Relaxed structures from a DFT study of Sn on Ge's site at the 90° Shockley partial in Ge (Fd-3m)

They can include metastable forms and reference structures, such as a clean host or a free molecule. Learned potentials proposed many of the starting structures, and made any amorphous part.

The defect in the dipole's cell (Ge575Sn), relaxed in r2SCAN:
576
Lattice="19.6666 -19.7399 -0.006 21.9507 19.7399 -0.0039 0 0 16.0607" pbc="T T T"
Ge 24.106 -13.558 0.04
Ge 19.498 -12.735 0.039
Ge 26.373 -12.688 0.027
Ge 12.449 -10.28 0.036
Ge 14.789 -9.446 -0.001
Ge 32.075 6.05 0.047
Ge 27.406 9.457 -0.003
Ge 29.742 10.291 0.033
Ge 15.839 12.7 0.032
Ge 22.71 12.745 0.039
Ge 18.105 13.569 0.042
Ge 25.022 13.565 0.049
Ge 21.937 -16.856 0.102
Ge 17.291 -16.019 0.095
Ge 17.185 -13.557 0.05
Ge 7.795 -6.945 0.057
Ge 10.125 -6.038 0.051
Ge 10.116 -3.515 0.073
Ge 33.17 -3.017 0.109
Ge 5.274 -2.87 0.117
Ge 36.934 2.879 0.11
Ge 9.041 3.029 0.116
Ge 32.088 3.528 0.067
Ge 4.54 3.729 0.102
Ge 34.406 6.955 0.051
Ge 18.003 16.022 0.1
Ge 24.919 16.026 0.096
Ge 20.272 16.865 0.105
Ge 39.626 -0.413 0.197
Ge 2.584 0.422 0.205
Ge 4.939 -0.409 0.27
Ge 37.271 0.419 0.265
Ge 32.724 -0.639 0.544
Ge 9.486 0.651 0.55
Ge 30.347 -0.656 1.486
Ge 11.861 0.67 1.492
Ge 16.443 -0.404 1.758
Ge 23.4 -0.403 1.821
Ge 18.806 0.418 1.823
Ge 25.76 0.425 1.758
Ge 29.785 -10.224 1.929
Ge 32.091 -7.088 1.928
Ge 18.332 -6.982 1.949
Ge 25.231 -6.986 1.936
Ge 20.664 -6.158 1.938
Ge 27.532 -6.182 1.913
Ge 20.775 -3.696 1.896
Ge 27.589 -3.742 1.872
Ge 13.725 -3.623 1.896
Ge 29.902 -3.037 1.858
Ge 23.109 -2.855 1.884
Ge 16.126 -2.849 1.884
Ge 19.099 2.869 1.886
Ge 26.075 2.874 1.887
Ge 12.307 3.051 1.863
Ge 28.477 3.639 1.893
Ge 21.432 3.711 1.896
Ge 14.619 3.759 1.876
Ge 14.679 6.197 1.918
Ge 21.542 6.172 1.94
Ge 16.98 6.999 1.94
Ge 10.122 7.102 1.934
Ge 12.44 10.238 1.936
Ge 22.957 -12.73 2.041
Ge 15.967 -10.269 2.009
Ge 22.92 -10.273 1.994
Ge 11.274 -9.42 2.039
Ge 18.298 -9.45 1.978
Ge 25.212 -9.431 1.979
Ge 11.298 -6.909 2.044
Ge 34.361 -6.245 2.039
Ge 13.657 -6.109 1.957
Ge 28.543 6.124 1.955
Ge 7.852 6.256 2.046
Ge 30.902 6.921 2.041
Ge 23.872 6.998 1.95
Ge 17.002 9.444 1.983
Ge 30.91 9.431 2.039
Ge 23.905 9.463 1.996
Ge 19.292 10.285 1.995
Ge 26.233 10.28 2.011
Ge 19.253 12.74 2.043
Ge 18.481 -16.849 2.111
Ge 20.773 -16.02 2.101
Ge 13.669 -13.584 2.068
Ge 20.664 -13.562 2.054
Ge 15.994 -12.743 2.051
Ge 6.584 -6.146 2.07
Ge 34.3 -3.813 2.104
Ge 6.505 -3.671 2.11
Ge 36.522 -2.885 2.112
Ge 8.823 -2.767 2.12
Ge 33.383 2.778 2.114
Ge 5.689 2.896 2.12
Ge 35.702 3.68 2.103
Ge 7.911 3.825 2.111
Ge 26.21 12.753 2.051
Ge 21.545 13.57 2.053
Ge 21.437 16.026 2.104
Ge 23.728 16.853 2.111
Ge 1.47 -0.424 2.204
Ge 40.74 0.427 2.198
Ge 36.161 -0.433 2.297
Ge 6.049 0.444 2.301
Ge 8.429 -0.324 2.486
Ge 33.781 0.336 2.481
Ge 12.927 -0.309 3.574
Ge 29.28 0.322 3.569
Ge 26.881 -0.413 3.74
Ge 15.326 0.429 3.744
Ge 19.927 -0.415 3.836
Ge 22.28 0.431 3.835
Ge 28.644 -9.441 3.938
Ge 21.808 -6.981 3.949
Ge 28.635 -7.023 3.924
Ge 30.95 -6.321 3.923
Ge 17.168 -6.138 3.939
Ge 24.119 -6.143 3.939
Ge 30.953 -3.919 3.89
Ge 17.276 -3.678 3.895
Ge 24.221 -3.684 3.895
Ge 19.642 -2.868 3.899
Ge 26.54 -2.859 3.871
Ge 12.556 -2.758 3.897
Ge 29.648 2.772 3.892
Ge 15.669 2.874 3.874
Ge 22.565 2.885 3.899
Ge 17.988 3.698 3.898
Ge 24.925 3.709 3.901
Ge 11.257 3.934 3.895
Ge 18.092 6.157 3.942
Ge 11.263 6.335 3.93
Ge 13.578 7.038 3.929
Ge 13.581 9.456 3.948
Ge 26.374 -12.689 4.041
Ge 12.436 -10.28 4.043
Ge 19.46 -10.271 3.977
Ge 26.359 -10.254 3.981
Ge 14.767 -9.445 4
Ge 21.775 -9.441 3.996
Ge 14.819 -6.958 3.967
Ge 25.028 6.175 3.952
Ge 20.402 6.996 3.953
Ge 27.382 6.974 3.968
Ge 20.433 9.456 3.997
Ge 27.411 9.458 4.013
Ge 15.871 10.266 3.995
Ge 22.744 10.284 4.009
Ge 29.749 10.291 4.048
Ge 15.838 12.7 4.047
Ge 21.943 -16.872 4.108
Ge 17.29 -16.021 4.11
Ge 17.184 -13.559 4.063
Ge 24.106 -13.557 4.056
Ge 19.495 -12.736 4.055
Ge 7.797 -6.945 4.072
Ge 10.128 -6.039 4.066
Ge 10.117 -3.516 4.088
Ge 33.171 -3.016 4.124
Ge 5.275 -2.872 4.132
Ge 36.933 2.878 4.125
Ge 9.039 3.029 4.131
Ge 32.087 3.527 4.082
Ge 4.54 3.728 4.116
Ge 32.075 6.05 4.062
Ge 34.406 6.955 4.066
Ge 22.71 12.745 4.055
Ge 18.104 13.568 4.057
Ge 25.022 13.566 4.065
Ge 18.003 16.02 4.114
Ge 24.918 16.027 4.111
Ge 20.272 16.863 4.12
Ge 39.626 -0.415 4.212
Ge 2.588 0.411 4.216
Ge 4.942 -0.413 4.285
Ge 37.271 0.418 4.281
Ge 32.724 -0.639 4.559
Ge 9.486 0.651 4.565
Ge 30.348 -0.654 5.501
Ge 11.861 0.669 5.506
Ge 16.445 -0.41 5.777
Ge 23.4 -0.401 5.835
Ge 18.807 0.416 5.839
Ge 25.762 0.426 5.773
Ge 29.78 -10.224 5.948
Ge 18.235 -9.406 5.904
Ge 32.089 -7.089 5.944
Ge 18.321 -6.956 5.945
Ge 27.535 -6.18 5.927
Ge 20.776 -3.696 5.911
Ge 27.592 -3.74 5.887
Ge 13.728 -3.625 5.913
Ge 29.905 -3.035 5.872
Ge 16.131 -2.859 5.905
Ge 23.11 -2.853 5.899
Ge 19.099 2.868 5.901
Ge 26.075 2.875 5.902
Ge 12.306 3.05 5.878
Ge 28.479 3.64 5.908
Ge 21.432 3.71 5.912
Ge 14.619 3.757 5.89
Ge 14.678 6.196 5.932
Ge 10.122 7.102 5.95
Ge 15.938 -10.267 6.005
Ge 22.954 -10.271 5.992
Ge 25.237 -9.431 5.98
Ge 25.235 -6.984 5.951
Ge 20.666 -6.159 5.952
Ge 13.659 -6.111 5.973
Ge 28.544 6.125 5.971
Ge 21.542 6.172 5.955
Ge 16.979 6.999 5.955
Ge 23.872 6.998 5.965
Ge 17.001 9.444 5.998
Ge 23.906 9.463 6.011
Ge 12.436 10.237 5.954
Ge 19.291 10.285 6.01
Ge 26.235 10.28 6.025
Ge 18.48 -16.853 6.126
Ge 20.78 -16.043 6.103
Ge 13.67 -13.585 6.084
Ge 20.674 -13.595 6.052
Ge 15.997 -12.744 6.065
Ge 22.957 -12.731 6.059
Ge 11.284 -9.42 6.059
Ge 11.301 -6.91 6.061
Ge 34.36 -6.246 6.054
Ge 6.585 -6.146 6.086
Ge 34.299 -3.815 6.119
Ge 6.506 -3.671 6.126
Ge 36.521 -2.889 6.126
Ge 8.824 -2.767 6.136
Ge 33.381 2.778 6.129
Ge 5.688 2.895 6.135
Ge 35.7 3.678 6.117
Ge 7.909 3.825 6.126
Ge 7.851 6.257 6.061
Ge 30.903 6.921 6.057
Ge 30.916 9.432 6.057
Ge 19.252 12.741 6.058
Ge 26.211 12.753 6.066
Ge 21.545 13.57 6.069
Ge 21.437 16.027 6.119
Ge 23.728 16.855 6.127
Ge 1.471 -0.421 6.22
Ge 40.738 0.424 6.213
Ge 36.159 -0.438 6.31
Ge 6.049 0.443 6.316
Ge 8.429 -0.325 6.501
Ge 33.78 0.335 6.496
Ge 12.927 -0.309 7.589
Ge 29.284 0.326 7.584
Ge 26.886 -0.407 7.756
Ge 15.325 0.429 7.759
Ge 28.633 -7.023 7.94
Ge 30.948 -6.321 7.939
Ge 30.952 -3.92 7.906
Ge 17.281 -3.695 7.92
Ge 24.232 -3.668 7.911
Ge 19.642 -2.871 7.915
Ge 12.557 -2.759 7.912
Ge 26.548 -2.85 7.886
Ge 19.927 -0.417 7.852
Ge 22.28 0.43 7.851
Ge 29.651 2.774 7.908
Ge 15.669 2.874 7.889
Ge 22.565 2.884 7.915
Ge 17.988 3.698 7.912
Ge 24.926 3.709 7.916
Ge 11.257 3.934 7.91
Ge 11.262 6.335 7.946
Ge 13.577 7.037 7.944
Sn 19.463 -10.274 8.021
Ge 26.346 -10.253 8.006
Ge 14.792 -9.443 8.03
Ge 21.901 -9.396 8.009
Ge 28.635 -9.442 7.959
Ge 14.821 -6.959 7.986
Ge 21.831 -6.951 7.967
Ge 17.175 -6.162 7.969
Ge 24.136 -6.121 7.954
Ge 18.092 6.157 7.957
Ge 25.028 6.175 7.967
Ge 20.402 6.996 7.968
Ge 27.382 6.973 7.983
Ge 13.581 9.456 7.963
Ge 20.433 9.456 8.012
Ge 27.411 9.458 8.028
Ge 15.871 10.266 8.01
Ge 22.744 10.284 8.024
Ge 21.939 -16.862 8.132
Ge 17.272 -16.043 8.125
Ge 17.168 -13.591 8.081
Ge 24.109 -13.56 8.07
Ge 19.501 -12.87 8.072
Ge 26.375 -12.688 8.058
Ge 12.453 -10.28 8.066
Ge 7.798 -6.945 8.087
Ge 10.129 -6.04 8.081
Ge 10.118 -3.517 8.103
Ge 33.171 -3.017 8.14
Ge 5.274 -2.871 8.147
Ge 36.92 2.861 8.14
Ge 9.039 3.03 8.146
Ge 32.09 3.529 8.098
Ge 4.54 3.726 8.132
Ge 32.077 6.051 8.077
Ge 34.409 6.955 8.082
Ge 29.75 10.291 8.064
Ge 15.837 12.699 8.062
Ge 22.71 12.745 8.07
Ge 18.104 13.568 8.072
Ge 25.022 13.567 8.08
Ge 18.002 16.02 8.13
Ge 24.918 16.028 8.126
Ge 20.272 16.863 8.136
Ge 39.624 -0.416 8.228
Ge 2.586 0.418 8.235
Ge 4.94 -0.411 8.301
Ge 37.264 0.406 8.297
Ge 32.725 -0.639 8.574
Ge 9.485 0.652 8.58
Ge 30.348 -0.655 9.516
Ge 11.861 0.669 9.521
Ge 16.445 -0.41 9.791
Ge 25.761 0.426 9.789
Ge 27.535 -6.18 9.945
Ge 20.775 -3.697 9.928
Ge 27.592 -3.741 9.903
Ge 13.727 -3.625 9.929
Ge 29.904 -3.036 9.889
Ge 16.13 -2.858 9.921
Ge 23.11 -2.853 9.915
Ge 23.4 -0.401 9.852
Ge 18.807 0.416 9.853
Ge 19.099 2.868 9.916
Ge 26.075 2.875 9.918
Ge 12.306 3.05 9.892
Ge 28.479 3.64 9.924
Ge 21.432 3.71 9.927
Ge 14.619 3.757 9.905
Ge 14.678 6.196 9.947
Ge 22.953 -10.271 10.038
Ge 29.78 -10.224 9.964
Ge 25.236 -9.431 10.023
Ge 32.089 -7.089 9.959
Ge 18.321 -6.959 10.002
Ge 25.235 -6.984 9.968
Ge 20.665 -6.16 9.972
Ge 13.659 -6.111 9.991
Ge 28.544 6.124 9.986
Ge 21.542 6.172 9.97
Ge 16.979 6.999 9.97
Ge 23.872 6.998 9.98
Ge 10.122 7.102 9.965
Ge 17.001 9.444 10.013
Ge 23.906 9.463 10.026
Ge 12.436 10.237 9.969
Ge 19.291 10.285 10.025
Ge 26.235 10.28 10.04
Ge 18.479 -16.853 10.142
Ge 20.78 -16.043 10.144
Ge 13.67 -13.585 10.1
Ge 20.675 -13.595 10.101
Ge 15.996 -12.745 10.084
Ge 22.958 -12.731 10.069
Ge 15.937 -10.268 10.063
Ge 11.284 -9.42 10.075
Ge 18.235 -9.408 10.131
Ge 11.301 -6.91 10.077
Ge 34.36 -6.246 10.07
Ge 6.585 -6.146 10.1
Ge 34.299 -3.815 10.135
Ge 6.506 -3.671 10.14
Ge 36.521 -2.889 10.144
Ge 33.381 2.778 10.146
Ge 35.7 3.678 10.134
Ge 7.909 3.825 10.142
Ge 7.851 6.257 10.077
Ge 30.903 6.921 10.072
Ge 30.916 9.432 10.072
Ge 19.252 12.741 10.073
Ge 26.211 12.753 10.081
Ge 21.545 13.57 10.084
Ge 21.437 16.027 10.134
Ge 23.728 16.856 10.143
Ge 8.824 -2.767 10.15
Ge 1.471 -0.421 10.237
Ge 40.738 0.424 10.229
Ge 5.688 2.895 10.151
Ge 36.158 -0.439 10.331
Ge 6.049 0.443 10.332
Ge 8.429 -0.325 10.517
Ge 33.779 0.335 10.512
Ge 12.927 -0.308 11.604
Ge 29.28 0.322 11.6
Ge 26.881 -0.413 11.771
Ge 15.325 0.429 11.774
Ge 30.952 -3.92 11.922
Ge 17.276 -3.678 11.943
Ge 24.221 -3.684 11.926
Ge 19.641 -2.868 11.932
Ge 26.539 -2.859 11.901
Ge 12.556 -2.758 11.928
Ge 19.927 -0.414 11.868
Ge 22.28 0.431 11.866
Ge 29.648 2.772 11.923
Ge 15.669 2.875 11.904
Ge 22.565 2.885 11.93
Ge 17.988 3.698 11.927
Ge 24.925 3.709 11.932
Ge 11.257 3.934 11.925
Ge 26.359 -10.255 12.032
Ge 21.775 -9.442 12.024
Ge 28.644 -9.441 11.979
Ge 14.819 -6.959 12.005
Ge 21.808 -6.982 11.984
Ge 28.635 -7.023 11.956
Ge 30.95 -6.321 11.955
Ge 17.168 -6.137 11.997
Ge 24.119 -6.144 11.97
Ge 18.092 6.157 11.972
Ge 25.028 6.175 11.983
Ge 11.263 6.335 11.961
Ge 13.578 7.038 11.959
Ge 20.402 6.996 11.983
Ge 27.382 6.973 11.998
Ge 13.582 9.456 11.979
Ge 20.434 9.456 12.027
Ge 27.411 9.458 12.043
Ge 15.871 10.266 12.025
Ge 22.744 10.284 12.038
Ge 17.29 -16.022 12.141
Ge 17.184 -13.56 12.098
Ge 24.106 -13.557 12.085
Ge 19.495 -12.737 12.084
Ge 26.375 -12.689 12.074
Ge 12.436 -10.28 12.091
Ge 19.461 -10.271 12.069
Ge 14.767 -9.445 12.059
Ge 7.797 -6.945 12.102
Ge 10.128 -6.039 12.097
Ge 10.117 -3.516 12.118
Ge 32.087 3.527 12.114
Ge 4.54 3.728 12.148
Ge 32.075 6.05 12.093
Ge 34.406 6.954 12.098
Ge 29.749 10.291 12.079
Ge 15.838 12.699 12.077
Ge 22.71 12.745 12.085
Ge 18.104 13.568 12.088
Ge 25.022 13.566 12.095
Ge 18.003 16.02 12.147
Ge 24.918 16.027 12.141
Ge 21.943 -16.871 12.157
Ge 33.171 -3.017 12.155
Ge 5.275 -2.872 12.162
Ge 39.625 -0.415 12.244
Ge 36.933 2.877 12.155
Ge 9.039 3.03 12.161
Ge 20.272 16.864 12.151
Ge 4.942 -0.413 12.317
Ge 2.587 0.412 12.254
Ge 37.271 0.417 12.311
Ge 32.723 -0.639 12.591
Ge 9.485 0.652 12.595
Ge 30.347 -0.656 13.532
Ge 11.861 0.67 13.536
Ge 16.443 -0.403 13.81
Ge 25.761 0.425 13.804
Ge 20.775 -3.697 13.943
Ge 27.589 -3.743 13.917
Ge 13.725 -3.623 13.945
Ge 29.902 -3.037 13.904
Ge 23.109 -2.855 13.93
Ge 16.126 -2.848 13.941
Ge 23.4 -0.403 13.867
Ge 18.806 0.418 13.869
Ge 19.099 2.869 13.932
Ge 26.075 2.874 13.933
Ge 12.307 3.051 13.907
Ge 28.477 3.639 13.939
Ge 21.432 3.711 13.942
Ge 14.619 3.759 13.919
Ge 22.92 -10.274 14.037
Ge 29.785 -10.224 13.983
Ge 25.212 -9.432 14.025
Ge 32.091 -7.088 13.975
Ge 18.332 -6.983 13.998
Ge 25.231 -6.986 13.983
Ge 20.664 -6.159 13.986
Ge 27.532 -6.182 13.959
Ge 13.657 -6.109 14.006
Ge 28.543 6.124 14.001
Ge 14.679 6.197 13.961
Ge 21.542 6.172 13.985
Ge 16.98 6.999 13.985
Ge 23.872 6.998 13.995
Ge 10.123 7.102 13.981
Ge 17.002 9.444 14.027
Ge 23.905 9.463 14.041
Ge 12.44 10.238 13.987
Ge 19.292 10.285 14.04
Ge 20.773 -16.02 14.147
Ge 13.669 -13.584 14.115
Ge 20.664 -13.562 14.098
Ge 15.994 -12.743 14.098
Ge 22.957 -12.73 14.086
Ge 15.967 -10.269 14.059
Ge 18.299 -9.45 14.057
Ge 11.274 -9.42 14.096
Ge 11.298 -6.909 14.093
Ge 34.361 -6.245 14.085
Ge 6.584 -6.146 14.116
Ge 35.702 3.68 14.148
Ge 7.852 6.256 14.093
Ge 30.901 6.921 14.088
Ge 30.91 9.431 14.09
Ge 26.233 10.28 14.054
Ge 19.253 12.74 14.089
Ge 26.21 12.753 14.096
Ge 21.545 13.57 14.099
Ge 21.437 16.026 14.15
Ge 18.481 -16.849 14.157
Ge 34.3 -3.814 14.15
Ge 6.505 -3.671 14.156
Ge 36.522 -2.885 14.159
Ge 8.823 -2.767 14.165
Ge 40.74 0.427 14.244
Ge 33.383 2.778 14.161
Ge 5.689 2.896 14.166
Ge 7.911 3.825 14.158
Ge 23.728 16.854 14.159
Ge 1.47 -0.423 14.254
Ge 36.161 -0.433 14.343
Ge 6.05 0.444 14.348
Ge 8.429 -0.324 14.532
Ge 33.78 0.336 14.527
Ge 12.926 -0.306 15.619
Ge 29.28 0.322 15.615
Ge 26.881 -0.414 15.786
Ge 15.322 0.437 15.79
Ge 30.952 -3.92 15.936
Ge 17.279 -3.691 15.949
Ge 24.22 -3.686 15.941
Ge 19.641 -2.869 15.946
Ge 26.538 -2.86 15.916
Ge 12.554 -2.756 15.943
Ge 19.926 -0.415 15.882
Ge 22.28 0.43 15.881
Ge 29.649 2.772 15.938
Ge 15.668 2.88 15.92
Ge 22.565 2.884 15.945
Ge 17.988 3.7 15.943
Ge 24.925 3.708 15.947
Ge 11.259 3.933 15.941
Ge 26.342 -10.254 16.037
Ge 21.776 -9.444 16.041
Ge 28.633 -9.442 15.989
Ge 14.822 -6.96 16.016
Ge 21.806 -6.984 15.997
Ge 28.633 -7.023 15.97
Ge 30.949 -6.322 15.97
Ge 17.176 -6.158 15.999
Ge 24.117 -6.145 15.985
Ge 18.092 6.158 15.987
Ge 25.027 6.174 15.998
Ge 11.264 6.334 15.976
Ge 13.579 7.037 15.975
Ge 20.402 6.996 15.998
Ge 27.38 6.973 16.013
Ge 13.586 9.456 15.994
Ge 20.434 9.456 16.042
Ge 15.875 10.266 16.041
Ge 19.464 -10.273 16.053
Ge 22.744 10.284 16.054
